Relaxed structures from a DFT study of these cases:
- an O vacancy with added H near the interface of amorphous SiO2 on amorphous InGaZnO4
- an O vacancy near the interface of amorphous SiO2 on amorphous InGaZnO4

They can include metastable forms and reference structures, such as a clean host or a free molecule. Learned potentials proposed many of the starting structures, and made any amorphous part.

A periodic cell (Ga20HIn20O149Si35Zn20, charge +1), relaxed in r2SCAN:
245
Lattice="11 0 0 0 11 0 0 0 26.3236" pbc="T T T"
Si 9.348 10.103 0.093
O 4.741 10.291 0.142
O 7.651 9.979 0.165
O 6.737 1.903 0.438
O 9.782 0.566 0.482
O 1.58 7.472 0.538
Zn 8.853 2.161 0.646
O 4.65 3.757 0.608
Zn 0.474 5.791 0.587
Ga 6.307 0.16 0.734
O 2.156 2.503 0.755
O 2.076 10.412 0.834
In 5.433 5.81 0.937
O 9.573 6.025 1.024
O 10.04 9.044 1.143
O 6.683 7.479 1.17
In 8.681 7.596 1.916
Ga 0.954 8.767 1.884
Zn 3.034 3.894 1.972
In 1.901 1.015 2.217
O 9.098 3.243 2.22
O 1.105 4.755 2.21
O 6.094 10.817 2.506
O 4.343 5.443 2.695
Zn 4.636 9.421 2.663
O 2.735 8.49 2.84
Ga 10.736 3.641 2.897
O 10.989 7.524 3.096
O 6.055 2.892 3.18
O 0.758 10.285 3.168
O 3.531 10.965 3.334
O 0.528 2.07 3.416
Zn 7.907 2.518 3.515
O 3.208 2.579 3.453
Zn 3.71 7.033 3.739
O 8.214 8.588 3.692
Ga 5.603 4.559 3.791
O 7.068 5.675 3.929
Zn 0.849 5.955 3.88
Zn 7.443 10.329 3.871
In 5.064 1.252 3.987
O 5.175 8.275 4.233
Ga 2.28 9.858 4.163
O 8.608 0.847 4.258
O 10.408 4.579 4.525
In 10.684 0.633 4.702
Zn 6.876 7.46 4.845
In 10.008 8.214 4.816
O 2.454 6.189 4.942
Ga 2.594 2.256 5.161
O 6.195 10.957 5.285
O 1.812 0.608 5.43
In 8.443 4.99 5.399
O 4.824 4.655 5.464
O 7.347 3.181 5.576
O 2.721 9.04 5.726
O 10.697 9.849 5.8
O 4.312 1.967 5.931
O 8.634 7.008 5.898
Zn 5.057 9.384 5.926
O 0.227 7.031 6.145
O 10.126 1.909 6.335
O 1.919 3.59 6.307
Zn 10.906 3.698 6.332
Ga 3.198 5.023 6.268
In 7.94 1.264 6.369
Ga 1.933 7.56 6.516
Ga 5.693 3.531 6.71
O 6.257 8.02 6.889
O 9.482 4.795 7.311
In 2.067 10.533 7.259
O 8.279 10.508 7.394
O 3.024 6.394 7.465
Ga 10.031 6.652 7.541
O 4.304 10.254 7.546
O 6.663 4.912 7.638
Ga 4.58 1.075 7.661
O 6.217 1.902 7.665
Zn 10.126 9.835 7.671
Ga 7.566 8.885 7.85
O 4.064 3.939 7.91
Zn 5.755 6.626 8.194
O 1.618 8.657 8.195
O 2.825 1.315 8.3
Zn 10.408 1.682 8.325
O 9.233 8.149 8.349
Ga 2.421 3.106 8.417
O 0.404 0.047 8.455
O 8.539 2.221 8.565
Ga 8.023 4.044 8.612
O 0.589 3.277 8.741
O 0.384 6.184 8.828
O 4.373 7.748 9.325
In 2.299 6.99 9.403
O 6.858 9.255 9.54
Ga 6.918 1.528 9.564
In 4.782 9.739 9.636
O 5.122 0.812 9.738
Ga 10.831 4.671 9.706
Zn 4.875 4.101 9.798
O 9 4.933 9.935
O 6.671 3.379 10.004
Zn 0.974 9.68 9.977
O 6.461 6.352 10.175
O 3.127 3.146 10.254
O 3.689 5.656 10.653
O 2.901 10.123 10.701
O 10.265 10.329 10.687
In 3.069 1.17 10.814
In 8.419 9.459 10.872
Ga 4.943 6.993 10.959
O 7.783 0.801 11.085
Ga 7.986 5.959 11.122
O 1.436 8.027 11.131
O 0.662 5.007 11.319
O 9.819 2.685 11.472
Ga 10.409 0.931 11.63
Zn 2.531 4.389 11.596
O 9.042 7.374 11.625
O 1.185 1.437 11.829
In 7.794 2.933 11.952
O 4.788 8.461 12.062
In 0.179 6.876 12.349
O 5.754 2.662 12.538
O 7.407 4.931 12.521
Zn 10.952 3.767 12.722
In 2.728 8.903 12.717
O 7.539 9.392 12.779
O 3.591 1.138 12.89
O 9.902 0.013 13.242
Zn 7.854 0.292 13.246
O 2.281 6.826 13.411
Si 5.054 1.535 13.483
O 2.229 4.144 13.488
O 5.898 0.151 13.587
In 5.489 4.66 13.568
O 10.283 5.444 13.62
Zn 8.508 7.867 13.592
Ga 5.769 9.195 13.554
O 10.437 8.37 13.668
O 1.342 10.212 13.79
In 1.715 1.435 13.901
O 8.239 2.075 13.938
Si 2.992 5.49 14.036
Si 10.759 9.895 14.079
O 10.904 2.519 14.211
O 6.594 7.741 14.459
O 4.046 9.245 14.483
O 4.86 2.43 14.829
Si 9.446 2.478 14.954
Si 9.765 5.399 15.155
H 4.026 2.318 15.34
O 8.631 6.584 15.324
O 6.333 5.183 15.352
O 9.11 3.972 15.48
O 3.231 5.6 15.629
Si 6.97 6.603 15.588
O 10.262 10.044 15.619
O 2.446 1.779 15.768
O 0.008 5.636 16.149
Si 4.046 9.601 16.093
O 9.594 1.51 16.232
O 5.316 10.578 16.283
O 2.711 10.333 16.633
O 7.827 10.671 16.576
Si 9.416 10.962 16.651
O 4.306 8.307 16.999
Si 2.502 0.889 17.111
O 4.297 3.658 17.119
Si 3.489 5.044 17.14
O 6.67 7.142 17.083
Si 6.444 0.144 17.284
O 6.25 1.751 17.415
Si 0.488 5.448 17.674
O 1.998 4.857 17.758
Si 5.28 7.371 17.888
O 1.171 1.044 17.999
Si 4.913 2.466 18.014
O 3.751 1.332 18.059
O 4.395 6.029 18.055
O 9.949 10.697 18.146
O 0.471 6.939 18.308
O 10.486 4.482 18.503
O 6.348 10.521 18.771
Si 10.937 0.687 18.969
O 10.054 1.997 19.316
O 5.727 8.026 19.307
O 5.303 3.041 19.472
O 2.524 8.019 19.622
Si 1.055 7.338 19.748
Si 10.303 3.513 19.788
Si 5.791 9.545 19.921
O 4.255 9.87 20.33
O 0.47 10.995 20.317
O 3.108 4.082 20.456
O 0.079 8.393 20.486
O 1.208 6.005 20.638
O 0.645 3.474 20.683
Si 4.676 3.839 20.716
O 9.078 4.04 20.728
O 5.325 5.314 20.911
Si 3.266 8.727 20.886
Si 1.728 4.564 21.124
Si 0.587 9.716 21.287
O 6.636 9.721 21.28
O 4.028 7.576 21.747
O 2.119 9.458 21.761
O 4.894 2.989 22.071
Si 5.029 6.362 22.108
Si 8.789 3.93 22.315
O 6.473 6.96 22.481
O 7.487 3.022 22.584
O 10.724 9.944 22.609
O 1.905 4.678 22.721
Si 6.666 10.336 22.799
O 5.998 0.809 22.871
O 8.906 8.044 22.863
Si 6.053 2.404 23.029
O 10.129 3.385 23.037
O 8.539 5.396 23.031
O 8.239 10.589 23.125
Si 7.871 6.874 23.245
O 4.378 5.516 23.357
Si 9.402 9.512 23.39
Si 2.918 5.03 23.916
O 5.995 9.359 23.878
O 5.731 2.841 24.559
Si 10.565 3.417 24.603
O 2.374 6.329 24.739
O 0.734 2.328 24.846
O 2.965 3.677 24.823
O 7.618 6.928 24.86
O 9.742 9.496 24.964
O 2.848 9.073 25.101
O 2.991 0.904 25.168
O 10.911 4.912 25.188
O 9.134 3.162 25.368
Si 2.241 2.35 25.457
In 8.722 5.261 25.666
Si 2.773 7.557 25.721
In 6.21 8.442 25.657
Si 3.151 10.456 25.932
Si 5.943 3.205 26.117
O 4.33 7.27 26.197
O 6.875 4.55 26.308

A periodic cell (Ga20HIn20O149Si35Zn20, charge +1), relaxed in r2SCAN:
245
Lattice="11 0 0 0 11 0 0 0 26.3236" pbc="T T T"
Si 9.333 10.113 0.093
O 7.637 9.987 0.181
O 4.731 10.308 0.159
O 9.765 0.585 0.445
O 6.728 1.919 0.425
O 1.583 7.497 0.542
Zn 8.855 2.183 0.639
O 4.645 3.781 0.6
Zn 0.482 5.815 0.56
Ga 6.3 0.181 0.737
O 2.173 2.521 0.762
In 5.428 5.824 0.932
O 2.074 10.425 0.864
O 9.582 6.071 0.993
O 6.661 7.502 1.179
O 10.039 9.083 1.165
In 8.667 7.615 1.897
Ga 0.964 8.797 1.884
Zn 3.05 3.911 1.984
In 1.955 1.044 2.237
O 9.117 3.318 2.173
O 1.135 4.795 2.183
O 6.109 10.843 2.516
O 4.359 5.465 2.708
Zn 4.678 9.433 2.682
O 2.779 8.511 2.841
Ga 10.761 3.68 2.859
O 0.015 7.57 3.104
O 6.045 2.918 3.168
O 0.776 10.279 3.228
O 0.52 2.086 3.344
O 3.571 10.985 3.372
O 3.204 2.584 3.474
Zn 7.919 2.621 3.474
O 8.21 8.606 3.66
Ga 5.632 4.59 3.795
Zn 0.889 6.002 3.844
Zn 3.742 7.055 3.753
Zn 7.526 10.379 3.816
O 7.086 5.716 3.928
In 5.117 1.268 4.027
O 8.627 0.941 4.179
Ga 2.329 9.86 4.169
O 5.193 8.305 4.285
O 10.459 4.637 4.485
In 10.703 0.678 4.657
In 10.012 8.292 4.797
Zn 6.915 7.498 4.857
O 2.47 6.219 4.95
Ga 2.626 2.236 5.196
O 6.325 10.972 5.299
In 8.496 5.035 5.393
O 1.78 0.609 5.469
O 7.414 3.244 5.509
O 4.847 4.651 5.472
O 2.701 9.081 5.757
O 10.153 10.036 5.827
O 4.316 1.907 5.948
O 8.668 7.041 5.88
Zn 5.151 9.431 5.95
O 0.241 7.193 6.151
In 8.027 1.292 6.286
O 10.19 1.993 6.257
O 1.975 3.6 6.316
Zn 10.974 3.787 6.275
Ga 3.219 5.041 6.255
Ga 1.965 7.589 6.55
Ga 5.784 3.603 6.718
O 6.333 8.096 6.946
O 9.581 4.865 7.295
In 2.177 10.583 7.317
O 6.326 1.98 7.545
O 2.997 6.374 7.482
Ga 10.032 6.748 7.516
O 6.76 4.982 7.613
O 4.369 10.28 7.551
Ga 4.719 1.101 7.72
Zn 10.075 10 7.771
O 8.059 10.809 7.889
O 4.173 3.968 7.958
Ga 7.553 8.993 7.984
Zn 10.587 1.815 8.227
Zn 5.826 6.664 8.244
O 1.687 8.704 8.232
O 9.252 8.283 8.298
O 0.465 0.127 8.436
O 2.948 1.347 8.39
O 8.73 2.318 8.456
Ga 2.554 3.157 8.487
Ga 8.068 4.063 8.621
O 0.725 3.364 8.787
O 0.354 6.298 8.846
Ga 7.32 1.274 9.279
O 4.405 7.732 9.33
In 2.306 6.993 9.429
O 5.459 0.719 9.621
Ga 10.837 4.749 9.677
O 6.854 9.004 9.706
In 4.821 9.724 9.667
Zn 5.039 4.078 9.837
O 6.811 3.239 9.908
O 9.003 5.006 9.925
Zn 1.003 9.624 9.975
O 6.325 6.092 10.245
O 3.251 3.122 10.337
O 3.573 5.692 10.67
O 2.943 10.147 10.655
O 10.315 10.217 10.67
In 2.83 1.171 10.847
O 8.061 0.679 10.95
Ga 4.886 6.954 10.99
In 8.445 9.399 10.978
H 5.591 1.431 11.07
Ga 7.907 5.835 11.2
O 1.449 8.028 11.174
O 0.64 5.009 11.319
O 9.77 2.694 11.419
Ga 10.236 0.884 11.555
Zn 2.518 4.383 11.617
O 8.931 7.279 11.7
O 1.039 1.43 11.852
O 5.674 1.98 11.905
In 7.74 2.783 11.866
O 4.749 8.424 12.093
In 0.164 6.85 12.372
O 7.277 4.722 12.53
Zn 10.869 3.75 12.673
In 2.692 8.87 12.784
O 3.489 1.042 12.914
O 7.52 9.372 12.863
O 9.842 10.972 13.219
Si 5.013 1.422 13.352
O 2.2 6.809 13.45
Zn 7.819 0.181 13.54
O 2.178 4.131 13.499
O 10.208 5.431 13.62
Zn 8.485 7.82 13.648
Ga 5.719 9.12 13.602
O 5.818 0.042 13.672
O 10.405 8.353 13.659
In 5.436 4.643 13.764
O 1.303 10.204 13.783
In 1.648 1.466 13.931
O 8.174 2.032 13.896
Si 2.928 5.477 14.059
Si 10.728 9.882 14.062
O 10.816 2.535 14.181
O 5.223 2.644 14.313
O 6.574 7.703 14.502
O 3.989 9.146 14.533
Si 9.37 2.476 14.925
Si 9.725 5.369 15.166
O 8.622 6.581 15.39
O 9.015 3.961 15.461
O 6.307 5.214 15.504
O 3.175 5.624 15.648
O 10.22 10.037 15.603
Si 6.963 6.626 15.68
O 2.263 1.781 15.801
O 10.992 5.56 16.141
Si 3.978 9.557 16.131
O 9.527 1.501 16.197
O 5.266 10.511 16.3
O 7.779 10.651 16.514
O 2.652 10.322 16.631
Si 9.37 10.956 16.631
O 4.286 3.637 17.021
Si 2.429 0.883 17.105
Si 3.477 5.016 17.129
O 6.653 7.228 17.145
O 4.226 8.281 17.068
Si 6.402 0.108 17.264
O 6.203 1.712 17.366
Si 0.484 5.409 17.669
O 1.992 4.819 17.769
Si 4.866 2.451 17.94
Si 5.235 7.36 17.932
O 3.701 1.329 18.027
O 1.138 0.993 18.067
O 4.399 5.982 18.057
O 9.874 10.702 18.134
O 0.47 6.911 18.283
O 10.47 4.463 18.505
O 6.347 10.486 18.757
Si 10.868 0.668 18.986
O 9.998 1.991 19.323
O 5.257 3.048 19.4
O 5.671 8.009 19.36
O 2.508 8.011 19.608
Si 1.045 7.315 19.727
Si 10.277 3.502 19.792
Si 5.766 9.544 19.926
O 4.23 9.884 20.328
O 0.346 10.968 20.349
O 3.083 4.041 20.469
O 0.06 8.356 20.475
O 1.204 5.981 20.614
O 0.619 3.452 20.687
Si 4.662 3.823 20.674
O 9.064 4.054 20.735
O 5.285 5.311 20.877
Si 3.243 8.73 20.87
Si 1.707 4.541 21.121
Si 0.545 9.681 21.287
O 6.613 9.738 21.282
O 3.998 7.58 21.741
O 2.09 9.461 21.735
O 4.923 2.976 22.025
Si 4.996 6.355 22.079
Si 8.786 3.928 22.321
O 6.444 6.94 22.46
O 7.502 2.997 22.59
O 10.72 9.875 22.64
O 1.871 4.682 22.722
Si 6.655 10.338 22.804
O 5.991 0.81 22.905
O 8.868 8.025 22.864
Si 6.054 2.408 23.022
O 10.136 3.396 23.034
O 8.511 5.383 23.055
O 8.233 10.577 23.127
Si 7.829 6.861 23.245
O 4.349 5.51 23.332
Si 9.378 9.482 23.4
Si 2.894 5.039 23.906
O 5.983 9.353 23.875
O 5.721 2.877 24.545
Si 10.563 3.428 24.601
O 2.364 6.343 24.737
O 2.952 3.689 24.819
O 0.726 2.337 24.864
O 7.573 6.923 24.859
O 9.704 9.46 24.979
O 2.839 9.093 25.112
O 2.98 0.913 25.183
O 10.911 4.923 25.182
O 9.127 3.179 25.356
Si 2.236 2.365 25.465
In 8.717 5.274 25.655
Si 2.769 7.571 25.717
In 6.196 8.454 25.659
Si 3.143 10.469 25.949
Si 5.938 3.226 26.106
O 4.324 7.28 26.188
O 6.877 4.561 26.318

A periodic cell (Ga20HIn20O149Si35Zn20, charge +1), relaxed in r2SCAN:
245
Lattice="11 0 0 0 11 0 0 0 26.3236" pbc="T T T"
Si 9.323 10.116 0.097
O 4.737 10.322 0.122
O 7.628 9.997 0.177
O 9.762 0.588 0.441
O 6.732 1.934 0.445
Zn 0.474 5.832 0.547
O 1.569 7.519 0.528
Zn 8.861 2.191 0.64
O 4.643 3.791 0.595
Ga 6.295 0.193 0.723
O 2.162 2.54 0.738
O 2.081 10.445 0.84
In 5.419 5.837 0.915
O 9.573 6.083 0.983
O 6.65 7.513 1.17
O 10.023 9.087 1.172
In 8.65 7.614 1.901
Ga 0.944 8.804 1.879
Zn 3.042 3.927 1.96
In 1.94 1.058 2.21
O 9.109 3.338 2.168
O 1.13 4.819 2.177
O 6.097 10.847 2.498
O 4.348 5.487 2.694
Zn 4.659 9.44 2.664
Ga 10.755 3.705 2.847
O 2.76 8.521 2.83
O 0.008 7.577 3.113
O 6.042 2.95 3.165
O 0.76 10.302 3.19
O 0.51 2.107 3.32
O 3.559 10.99 3.348
O 3.193 2.594 3.43
Zn 7.91 2.64 3.468
Zn 3.716 7.066 3.747
O 8.199 8.619 3.662
Ga 5.625 4.623 3.785
Zn 0.895 6.015 3.848
Zn 7.515 10.394 3.808
O 7.097 5.731 3.902
In 5.105 1.282 3.979
Ga 2.304 9.88 4.148
O 8.613 0.962 4.179
O 5.176 8.31 4.266
O 10.455 4.655 4.48
In 10.694 0.701 4.634
Zn 6.899 7.501 4.841
In 10.001 8.297 4.803
O 2.464 6.247 4.973
Ga 2.611 2.27 5.156
O 6.301 10.994 5.269
O 1.778 0.635 5.416
In 8.503 5.05 5.377
O 7.407 3.273 5.519
O 4.858 4.729 5.469
O 2.592 9.092 5.743
O 10.177 10.05 5.807
O 4.324 1.974 5.879
O 8.642 7.05 5.884
Zn 5.16 9.44 5.904
O 10.203 2.004 6.249
O 0.21 7.194 6.177
In 8.025 1.311 6.29
O 1.964 3.629 6.277
Zn 10.97 3.797 6.272
Ga 3.218 5.063 6.28
Ga 1.933 7.596 6.567
Ga 5.762 3.608 6.688
O 6.291 8.071 6.935
O 9.574 4.879 7.312
In 2.106 10.611 7.278
O 6.277 1.967 7.512
O 2.9 6.364 7.534
Ga 10.001 6.767 7.533
O 4.315 10.257 7.459
Ga 4.652 1.086 7.611
O 6.73 4.965 7.66
Zn 10.001 10.036 7.746
O 7.99 10.771 7.833
O 4.157 4.018 7.914
Ga 7.523 8.954 7.976
O 2.898 1.388 8.243
Zn 5.752 6.614 8.193
Zn 10.562 1.834 8.251
O 9.233 8.3 8.293
O 1.698 8.748 8.277
O 0.408 0.127 8.424
O 8.679 2.275 8.384
Ga 2.543 3.164 8.458
Ga 8.072 4.024 8.608
O 0.713 3.406 8.771
O 0.286 6.38 8.93
Ga 7.152 1.293 9.232
O 4.416 7.66 9.308
O 5.253 0.727 9.508
In 2.243 7.075 9.486
In 4.816 9.681 9.554
Ga 10.808 4.776 9.655
O 6.836 8.945 9.706
Zn 5.128 4.052 9.799
O 6.823 3.163 9.893
O 8.973 4.943 9.945
Zn 1.032 9.775 9.982
O 3.338 3.232 10.26
O 6.19 5.894 10.387
O 3.003 10.267 10.626
O 10.333 10.289 10.748
O 7.786 0.593 10.837
In 3.501 1.276 10.946
O 3.308 5.932 10.971
Ga 4.846 6.969 11.012
In 8.393 9.54 10.992
O 0.568 4.996 11.338
Ga 7.866 5.697 11.268
O 1.489 8.166 11.305
O 9.715 2.527 11.427
Zn 2.38 4.254 11.563
Ga 10.552 0.899 11.692
O 8.895 7.179 11.712
O 1.328 1.499 11.816
In 7.617 2.503 11.854
O 4.785 8.499 12.041
O 5.459 2.041 12.063
In 0.088 6.924 12.287
H 2.731 6.482 12.42
Zn 10.619 3.786 12.612
O 7.365 4.499 12.575
In 2.814 9.415 12.673
O 7.617 9.325 12.926
O 3.555 0.697 13.086
O 9.883 10.989 13.272
O 2.421 6.495 13.365
Si 5.06 1.301 13.479
O 2.328 3.852 13.475
O 10.254 5.473 13.629
Zn 8.527 7.752 13.638
Ga 5.769 9.051 13.585
O 10.452 8.361 13.677
O 5.944 10.954 13.718
Zn 7.906 0.08 13.803
O 1.31 10.3 13.844
In 1.763 1.669 13.93
In 5.601 4.315 13.87
O 8.154 1.986 13.972
O 10.801 2.552 14.097
Si 3.149 5.144 14.079
Si 10.768 9.889 14.107
O 6.53 7.543 14.401
O 4.016 9.126 14.503
O 5.139 2.401 14.611
Si 9.399 2.47 14.92
Si 9.756 5.38 15.171
O 8.628 6.576 15.381
O 9.063 3.961 15.454
O 6.392 5.104 15.567
O 3.141 5.487 15.649
Si 6.959 6.563 15.647
O 10.23 10.001 15.643
O 2.157 1.853 15.882
Si 3.982 9.561 16.094
O 9.63 1.505 16.194
O 0.009 5.585 16.155
O 5.288 10.487 16.302
O 7.804 10.711 16.437
O 2.664 10.357 16.557
Si 9.405 10.971 16.64
O 4.185 8.288 17.05
Si 2.414 0.884 17.115
O 4.283 3.617 17.095
O 6.613 7.246 17.067
Si 6.426 0.105 17.243
Si 3.46 4.983 17.166
O 6.216 1.699 17.401
Si 0.479 5.435 17.688
O 1.979 4.828 17.82
Si 5.216 7.37 17.891
O 3.705 1.291 18.032
Si 4.87 2.414 17.98
O 4.387 5.991 18.037
O 1.157 0.905 18.13
O 9.838 10.717 18.163
O 0.472 6.941 18.289
O 10.443 4.505 18.513
O 6.431 10.449 18.722
Si 10.85 0.668 19.018
O 10.006 2.019 19.302
O 5.684 8 19.318
O 5.261 2.995 19.448
O 2.524 8.047 19.584
Si 1.07 7.341 19.724
Si 10.261 3.527 19.788
Si 5.81 9.531 19.892
O 4.278 9.899 20.286
O 0.263 10.994 20.415
O 3.075 4.007 20.473
O 0.089 8.372 20.49
O 1.252 6.003 20.6
O 0.6 3.487 20.686
Si 4.653 3.803 20.694
O 9.042 4.06 20.734
Si 3.271 8.766 20.838
O 5.263 5.301 20.869
Si 1.71 4.553 21.114
Si 0.561 9.695 21.31
O 6.648 9.722 21.255
O 4.014 7.606 21.712
O 2.129 9.521 21.698
O 4.907 2.981 22.061
Si 4.993 6.367 22.058
Si 8.775 3.934 22.322
O 6.451 6.935 22.428
O 7.493 3.006 22.596
O 1.867 4.699 22.714
O 10.776 9.827 22.695
Si 6.691 10.334 22.773
O 6.016 0.801 22.875
O 8.873 8.02 22.862
Si 6.055 2.398 23.028
O 10.128 3.401 23.028
O 8.507 5.386 23.062
O 8.272 10.577 23.088
Si 7.821 6.866 23.237
O 4.342 5.542 23.322
Si 9.396 9.47 23.404
O 6.026 9.348 23.848
Si 2.891 5.06 23.896
O 5.723 2.843 24.558
Si 10.561 3.438 24.592
O 2.354 6.359 24.731
O 0.729 2.35 24.84
O 2.957 3.709 24.806
O 7.554 6.928 24.849
O 9.684 9.449 24.988
O 2.836 9.108 25.091
O 2.984 0.933 25.159
O 10.907 4.934 25.172
Si 2.238 2.383 25.444
O 9.13 3.186 25.355
In 8.711 5.283 25.643
In 6.191 8.469 25.648
Si 2.759 7.591 25.706
Si 3.144 10.488 25.923
Si 5.938 3.23 26.11
O 4.314 7.299 26.181
O 6.87 4.572 26.303

A periodic cell (Ga20HIn20O149Si35Zn20, charge +3), relaxed in HSE06:
245
Lattice="11 0 0 0 11 0 0 0 26.3236" pbc="T T T"
Si 9.307 10.118 0.1
O 4.696 10.296 0.149
O 7.614 9.996 0.192
O 6.735 1.926 0.425
O 9.764 0.558 0.526
O 1.572 7.493 0.505
Zn 8.84 2.157 0.602
O 4.676 3.763 0.627
Zn 0.458 5.825 0.559
Ga 6.261 0.189 0.692
O 2.148 2.499 0.753
O 2.031 10.414 0.798
In 5.413 5.813 0.872
O 9.551 6.022 1.032
O 6.683 7.453 1.102
O 10.012 9.038 1.117
Ga 0.914 8.792 1.823
Zn 3.025 3.904 1.931
In 8.646 7.608 1.859
In 1.837 1.019 2.164
O 9.11 3.243 2.185
O 1.088 4.775 2.188
Zn 4.545 9.489 2.549
O 6.018 10.89 2.466
O 4.325 5.488 2.65
O 2.671 8.525 2.793
Ga 10.729 3.665 2.862
O 10.974 7.559 3.078
O 0.689 10.319 3.123
O 6.03 2.932 3.218
O 3.451 0.006 3.299
O 0.544 2.117 3.437
Zn 7.868 2.538 3.411
O 3.183 2.611 3.409
O 8.181 8.621 3.625
Zn 3.662 7.073 3.665
Ga 5.552 4.604 3.759
Zn 0.83 5.982 3.814
Zn 7.391 10.367 3.764
In 4.981 1.3 3.931
O 7.016 5.714 3.889
O 5.111 8.345 4.133
Ga 2.213 9.879 4.098
O 8.557 0.891 4.198
O 10.369 4.608 4.488
In 10.62 0.653 4.628
Zn 6.825 7.518 4.719
In 9.975 8.236 4.757
O 2.417 6.223 4.923
Ga 2.451 2.257 5.057
O 6.171 0.03 5.209
In 8.431 5.049 5.29
O 1.701 0.605 5.396
O 4.774 4.691 5.442
O 7.326 3.288 5.635
O 2.595 9.082 5.672
O 4.156 1.963 5.843
O 8.619 7.04 5.84
Zn 5.037 9.469 5.797
O 10.482 9.909 5.762
O 0.216 7.098 6.141
O 1.82 3.607 6.219
Ga 3.111 4.979 6.197
In 7.882 1.277 6.258
O 10.068 1.894 6.295
Zn 10.817 3.692 6.27
Ga 1.946 7.562 6.449
Ga 5.651 3.591 6.675
O 6.18 8.053 6.747
In 1.921 10.536 7.2
O 9.409 4.87 7.283
O 3.164 6.44 7.376
O 4.215 10.233 7.438
Ga 4.419 1.065 7.502
O 6.076 1.888 7.476
Ga 9.993 6.709 7.477
O 8.034 10.582 7.526
Zn 9.922 9.927 7.606
O 6.463 4.998 7.711
Zn 5.258 6.638 7.741
Ga 7.463 8.822 7.806
O 3.943 3.938 7.871
O 2.703 1.291 8.247
O 1.695 8.646 8.185
Zn 10.331 1.712 8.299
O 9.165 8.181 8.28
O 8.445 2.305 8.406
Ga 2.358 3.081 8.423
O 0.271 0.003 8.464
Ga 7.951 4.127 8.465
O 0.533 3.299 8.712
O 0.377 6.216 8.811
Ga 6.776 1.47 9.185
O 4.47 7.632 9.332
In 2.332 6.977 9.361
O 6.76 9.022 9.53
In 4.713 9.684 9.478
O 5.014 0.762 9.566
Ga 10.784 4.71 9.639
O 6.562 3.285 9.841
Zn 4.811 4.151 9.785
O 8.935 4.805 9.92
Zn 0.957 9.611 9.899
O 3.067 3.134 10.253
O 7.613 0.696 10.642
O 3.564 5.678 10.661
In 8.282 9.716 10.701
O 2.951 10.102 10.682
In 3.146 1.141 10.765
O 10.287 10.131 10.836
O 6.349 5.831 11.024
Ga 4.953 6.917 11.004
O 1.491 8.016 11.075
O 9.871 2.291 11.326
Ga 8.098 5.7 11.349
In 7.87 2.653 11.375
O 0.45 4.952 11.379
Zn 2.418 4.397 11.592
Ga 10.631 0.69 11.756
O 9.117 7.114 11.802
O 1.333 1.319 11.901
O 4.751 8.38 12.098
In 0.168 6.95 12.244
O 6.168 2.603 12.6
Zn 10.454 3.717 12.554
O 8.413 4.346 12.633
O 7.575 9.471 12.649
In 2.731 8.886 12.705
O 3.765 1.396 12.836
Si 5.238 1.557 13.429
O 2.084 6.786 13.376
O 9.956 10.994 13.403
O 2.267 4.062 13.479
Zn 8.574 8.012 13.493
Ga 5.791 9.193 13.458
O 5.985 0.138 13.569
Zn 7.968 0.168 13.652
O 10.48 8.348 13.716
O 1.408 10.147 13.792
In 1.89 1.781 13.861
O 10.905 2.586 14.095
In 7.036 3.715 14.227
O 0.113 5.429 14.172
Si 10.869 9.846 14.179
O 8.271 1.994 14.332
Si 1.894 5.444 14.259
O 4.119 9.32 14.424
O 6.798 7.96 14.502
O 5.267 2.428 14.834
O 6.261 5.377 14.922
Si 9.655 2.43 15.088
O 8.696 6.453 15.15
H 4.532 2.708 15.405
Si 9.951 5.432 15.36
Si 7.04 6.662 15.447
O 9.223 3.977 15.497
O 2.733 5.492 15.636
O 10.33 9.977 15.711
O 2.387 1.82 15.789
Si 4.154 9.671 16.028
O 5.426 10.649 16.24
O 9.958 1.491 16.336
O 10.862 5.784 16.575
O 2.82 10.371 16.591
O 7.94 10.882 16.562
Si 9.556 10.958 16.741
O 4.446 8.341 16.858
O 4.239 3.688 16.986
O 6.695 6.955 16.985
Si 2.516 0.896 17.098
Si 3.323 5.04 17.103
Si 6.507 0.235 17.279
O 6.243 1.84 17.416
Si 5.312 7.343 17.772
O 4.317 6.068 17.857
O 3.755 1.39 18.036
Si 4.875 2.543 17.987
O 1.956 4.842 17.952
Si 0.462 5.478 18.022
O 1.226 0.941 18.051
O 10.002 10.633 18.24
O 0.461 6.966 18.613
O 10.457 4.449 18.713
O 6.419 10.541 18.725
Si 0.009 0.625 19.054
O 5.791 8.021 19.164
O 10.104 1.924 19.366
O 5.263 3.195 19.394
O 2.567 7.968 19.818
Si 5.849 9.521 19.843
Si 10.292 3.411 19.935
Si 1.102 7.325 20.03
O 4.318 9.847 20.254
O 0.54 10.972 20.408
O 3.076 4.018 20.515
Si 4.659 3.882 20.718
O 0.634 3.391 20.815
O 9.021 3.907 20.802
O 1.215 5.937 20.824
O 0.178 8.389 20.791
O 5.24 5.38 20.901
Si 3.358 8.778 20.98
Si 1.725 4.474 21.241
O 6.674 9.671 21.215
Si 0.706 9.77 21.46
O 4.145 7.677 21.868
O 2.265 9.579 21.861
O 4.965 2.994 22.02
Si 5.065 6.386 22.155
Si 8.789 3.905 22.396
O 6.544 6.905 22.483
O 7.492 3.033 22.737
Si 6.723 10.325 22.721
O 6.029 0.786 22.781
O 1.937 4.563 22.822
O 8.971 8.067 22.841
O 10.836 10.019 22.77
Si 6.051 2.369 23.03
O 8.612 5.406 23.043
O 8.298 10.605 22.999
O 10.149 3.369 23.068
Si 7.95 6.888 23.234
O 4.4 5.517 23.379
Si 9.437 9.542 23.381
O 6.09 9.373 23.843
Si 2.956 5.022 23.964
O 5.641 2.734 24.559
Si 10.591 3.444 24.62
O 2.387 6.337 24.73
O 7.692 6.96 24.844
O 0.754 2.356 24.857
O 3.01 3.697 24.905
O 9.653 9.52 24.971
O 2.833 9.086 25.071
O 2.982 0.912 25.158
O 10.916 4.942 25.184
O 9.163 3.197 25.383
Si 2.255 2.359 25.46
In 6.251 8.437 25.607
In 8.721 5.271 25.663
Si 2.772 7.576 25.696
Si 3.119 10.461 25.907
Si 5.924 3.204 26.076
O 6.832 4.568 26.175
O 4.33 7.299 26.17
